Relaxed surfaces of PtSn (P63/mmc)

Miller indices refer to the conventional cell with roughly a = 4.1 Å, c = 5.5 Å. A slab's termination, or an adsorbate's site, needn't be the most stable one. Unless it was free, the lattice is the bulk crystal's, which may come from another functional.

A (10-10) slab with CO2H added as an adsorbate (CHO2Pt8Sn8), relaxed in RPBE with the first 8 atoms held:
20
Lattice="4.2152 5.5433 0 -4.2152 5.5433 0 0 0 20.3641" pbc="T T F"
Sn 0 4.157 6.074
Sn 0 9.701 6.074
Pt -2.108 2.78 7.242
Pt 2.108 2.78 7.242
Pt -2.108 5.534 7.242
Pt 2.108 5.534 7.242
Sn 0 1.386 8.239
Sn 0 6.929 8.239
Sn -2.103 4.15 9.634
Sn 2.11 4.166 9.634
Pt -0.001 0.003 10.64
Pt -0.002 2.77 10.645
Pt 0.007 5.549 10.647
Pt 0.01 8.313 10.652
Sn -2.108 6.934 11.707
Sn 2.118 6.93 11.774
C -2.214 6.835 14.015
H -0.883 8.217 14.187
O -2.973 6.048 14.529
O -1.419 7.647 14.771

A (10-10) slab with CO2H added as an adsorbate (CHO2Pt8Sn8), relaxed in RPBE with the first 8 atoms held:
20
Lattice="4.2152 5.5433 0 -4.2152 5.5433 0 0 0 20.3641" pbc="T T F"
Sn 0 4.157 6.074
Sn 0 9.701 6.074
Pt -2.108 2.78 7.242
Pt 2.108 2.78 7.242
Pt -2.108 5.534 7.242
Pt 2.108 5.534 7.242
Sn 0 1.386 8.239
Sn 0 6.929 8.239
Sn -2.171 4.213 9.601
Sn 2.088 4.21 9.595
Pt -0.008 2.795 10.627
Pt -0.022 5.565 10.641
Pt -0.076 8.323 10.611
Pt 4.154 5.518 10.992
Sn -2.119 6.993 11.82
Sn 2.047 7.083 11.783
C 3.731 5.113 13.003
H 0.927 9.41 13.188
O 2.772 5.66 13.589
O 0.283 9.858 13.776
